Relaxed structures from a DFT study of the aqueous cleavage of the Si-N bond of Si(OSiH3)(NH2)2-NHSiH3 (a cluster model of silicon oxynitride) by HF with H3O⁺; 3 further explicit waters, its parts already together

They can include metastable forms and fragments. Learned potentials proposed many of the starting structures.

The reactants' complex (1 F, 21 H, 3 N, 5 O and 3 Si atoms, charge +1, singlet), relaxed in B3LYP-D4 in a continuum of water:
33
pbc="F F F"
N -1.682 0.398 0.497
Si -0.236 1.081 -0.098
N 0.124 0.066 -1.576
O -0.293 2.59 -0.673
Si -1.049 4.012 -1.036
N 1.041 0.982 0.996
Si 2.21 2.203 1.41
F -1.983 -1.633 -2.478
O -0.942 -3.269 -1.071
O -1.34 -2.272 1.416
O 1.581 -2.245 -0.836
O 1.346 -1.907 1.845
H -2.457 0.275 -0.159
H -2.045 0.801 1.363
H 0.624 0.605 -2.294
H 0.733 -0.757 -1.342
H -1.044 4.187 -2.506
H -0.302 5.113 -0.389
H -2.442 3.973 -0.532
H 1.199 0.062 1.427
H 3.091 1.625 2.452
H 1.547 3.421 1.936
H 3.032 2.606 0.241
H -0.72 -0.337 -2.028
H -1.197 -3.032 -0.142
H -1.551 -2.366 -1.872
H 0.023 -3.051 -1.101
H -1.516 -1.335 1.14
H -2.039 -2.507 2.045
H 2.446 -2.513 -1.181
H 1.668 -2.185 0.149
H 0.389 -2.144 1.875
H 1.78 -2.447 2.523

The products' complex (1 F, 21 H, 3 N, 5 O and 3 Si atoms, charge +1, singlet), relaxed in B3LYP-D4 in a continuum of water:
33
pbc="F F F"
N -1.674 -2.358 1.166
Si 0.036 -1.475 1.332
N 1.788 -0.718 1.609
O -0.702 -0.155 1.941
Si -0.889 1.281 2.71
N -0.787 1.77 -1.137
Si -0.745 1.934 -2.875
F 0.46 -2.665 2.372
O 2.316 -0.673 -1.652
O 0.26 -1.676 -0.28
O -1.859 -1.224 -2.062
O 1.807 1.569 -0.183
H -1.594 -3.305 0.781
H -2.312 -1.845 0.549
H 2.541 -1.342 1.299
H 1.971 -0.523 2.599
H 0.437 1.868 3.022
H -1.638 1.056 3.969
H -1.648 2.199 1.832
H 1.072 -1.346 -0.757
H 0.153 0.893 -3.425
H -2.07 1.819 -3.54
H -0.191 3.279 -3.165
H 1.905 0.173 1.093
H 3.181 -1.056 -1.443
H 2.315 0.218 -1.225
H -2.148 -2.445 2.07
H -1.2 0.893 -0.813
H -1.571 -1.428 -2.964
H -1.076 -1.41 -1.502
H 2.236 2.437 -0.182
H -1.242 2.536 -0.637
H 0.869 1.717 -0.504

An intermediate (1 F, 21 H, 3 N, 5 O and 3 Si atoms, charge +1, singlet), relaxed in B3LYP-D4 in a continuum of water:
33
pbc="F F F"
N -0.059 -1.09 -1.216
Si -0.887 -0.589 0.373
N -2.417 -0.042 -0.683
O -0.678 0.994 0.772
Si 0.135 1.893 1.892
N -1.79 -1.755 1.231
Si -1.209 -2.863 2.441
F 0.562 -1.064 1.188
O -1.496 2.154 -2.302
O 3.167 1.714 -0.914
O 3.203 -0.661 0.446
O 1.062 1.144 -2.486
H -0.692 -1.523 -1.899
H 0.696 -1.765 -1.051
H -3.149 0.337 -0.072
H -2.169 0.728 -1.339
H -0.073 1.334 3.249
H -0.417 3.266 1.829
H 1.584 1.931 1.59
H -2.789 -1.824 1.043
H -0.183 -3.794 1.91
H -0.638 -2.171 3.623
H -2.385 -3.656 2.88
H -2.858 -0.788 -1.231
H -0.557 1.879 -2.421
H 2.297 -0.821 0.777
H -1.846 2.254 -3.2
H 1.844 1.42 -1.933
H 2.973 2.423 -0.282
H 3.213 0.89 -0.366
H 3.766 -0.677 1.235
H 1.409 0.992 -3.379
H 0.383 -0.269 -1.707

An intermediate (1 F, 21 H, 3 N, 5 O and 3 Si atoms, charge +1, singlet), relaxed in B3LYP-D4 in a continuum of water:
33
pbc="F F F"
N -1.565 1.111 -0.751
Si -0.988 -0.305 0.447
N -0.39 -1.73 1.647
O -1.478 -1.495 -0.693
Si -2.802 -2.393 -1.013
N 0.754 -0.313 -0.413
Si 0.968 -1.408 -1.838
F -2.504 -0.295 1.211
O 1.035 2.43 -1.257
O -0.354 0.885 1.534
O 2.732 3.258 0.704
O 2.158 1.227 2.441
H -0.808 1.777 -0.97
H -1.93 0.766 -1.644
H -0.085 -2.582 1.166
H -1.162 -2.011 2.26
H -3.966 -1.541 -1.374
H -2.485 -3.275 -2.165
H -3.181 -3.242 0.147
H -0.994 1.195 2.19
H 0.057 -0.984 -2.914
H 0.814 -2.813 -1.423
H 2.369 -1.185 -2.273
H 0.374 -1.438 2.265
H 0.969 0.661 -0.719
H 1.442 2.551 -2.127
H -2.317 1.654 -0.318
H 3.67 3.239 0.458
H 1.689 2.784 -0.6
H 2.617 2.516 1.352
H 1.23 1.053 2.132
H 1.488 -0.503 0.281
H 2.642 0.408 2.257

An intermediate (1 F, 21 H, 3 N, 5 O and 3 Si atoms, charge +1, singlet), relaxed in B3LYP-D4 in a continuum of water:
33
pbc="F F F"
N -1.709 -0.05 0.655
Si -0.08 0.563 0.709
N 0.447 -0.982 1.827
O 0.981 -0.035 -0.476
Si 2.374 0.612 -1.104
N 0.598 1.664 1.85
Si 0.614 3.393 1.749
F -0.544 1.889 -0.315
O -2.078 -1.168 -1.897
O -0.234 -3.702 0.575
O -1.177 1.206 -2.928
O 0.097 -2.29 -1.587
H -2.011 -0.724 1.356
H -2.435 0.657 0.539
H 0.018 -0.971 2.758
H 0.201 -1.889 1.403
H 3.409 0.711 -0.048
H 2.826 -0.314 -2.167
H 2.126 1.956 -1.674
H 1.026 1.288 2.694
H 1.286 3.886 2.979
H 1.373 3.9 0.577
H -0.746 3.988 1.698
H 1.46 -1.005 1.974
H -2.07 -0.819 -0.959
H -0.029 -2.922 -0.805
H -1.853 -0.359 -2.424
H 0.351 -4.465 0.709
H -1.135 -4.043 0.698
H -1.807 1.834 -3.313
H -0.96 1.57 -2.044
H 0.562 -1.493 -1.197
H -0.881 -1.884 -1.814

An intermediate (1 F, 21 H, 3 N, 5 O and 3 Si atoms, charge +1, singlet), relaxed in B3LYP-D4 in a continuum of water:
33
pbc="F F F"
N -1.511 1.364 -0.61
Si -1.011 -0.301 0.258
N -0.635 -1.897 1.321
O -1.698 -1.213 -1.003
Si -3.139 -1.852 -1.42
N 0.625 -0.3 -0.475
Si 0.973 -1.204 -1.916
F -2.477 -0.18 1.127
O 1.563 2.345 -1.001
O -0.325 0.748 1.68
O 3.414 2.383 0.989
O 2.076 0.612 2.502
H -1.043 2.18 -0.207
H -1.275 1.353 -1.606
H -0.371 -2.684 0.721
H -1.45 -2.201 1.864
H -4.175 -0.798 -1.586
H -2.974 -2.561 -2.713
H -3.618 -2.823 -0.402
H -0.922 0.871 2.436
H 0.252 -0.648 -3.086
H 0.688 -2.662 -1.836
H 2.433 -1.063 -2.168
H 0.131 -1.77 1.99
H 1.201 1.426 -0.896
H 1.881 2.391 -1.915
H -2.519 1.539 -0.547
H 4.259 2.045 0.656
H 2.812 2.405 0.2
H 2.159 0.858 3.436
H 0.646 0.699 2.028
H 1.404 -0.333 0.186
H 2.627 1.271 1.994

An intermediate (1 F, 21 H, 3 N, 5 O and 3 Si atoms, charge +1, singlet), relaxed in B3LYP-D4 in a continuum of water:
33
pbc="F F F"
N -1.101 -0.822 2.614
Si 0.289 -0.296 1.259
N 1.132 -2.035 1.776
O -0.622 -1.094 0.048
Si -2.064 -1.356 -0.647
N 1.651 0.041 0.112
Si 1.783 -0.769 -1.412
F 1.139 0.376 2.581
O -0.771 2.542 -1.004
O -0.628 1.212 1.058
O -1.495 1.372 -3.232
O 1.797 2.649 -0.911
H -1.923 -0.218 2.531
H -1.438 -1.786 2.529
H 2.15 -1.941 1.817
H 0.85 -2.42 2.683
H -2.842 -2.368 0.12
H -1.855 -1.87 -2.024
H -2.883 -0.118 -0.722
H -0.393 1.882 1.717
H 3.126 -0.451 -1.974
H 0.772 -0.29 -2.385
H 1.685 -2.254 -1.354
H 0.932 -2.759 1.079
H -0.784 1.901 -0.135
H -1.069 2.043 -1.831
H -0.761 -0.712 3.574
H -2.41 1.046 -3.243
H 0.226 2.727 -1.096
H -0.948 0.589 -3.409
H 1.778 1.756 -0.456
H 2.552 0.147 0.583
H 2.125 3.277 -0.249
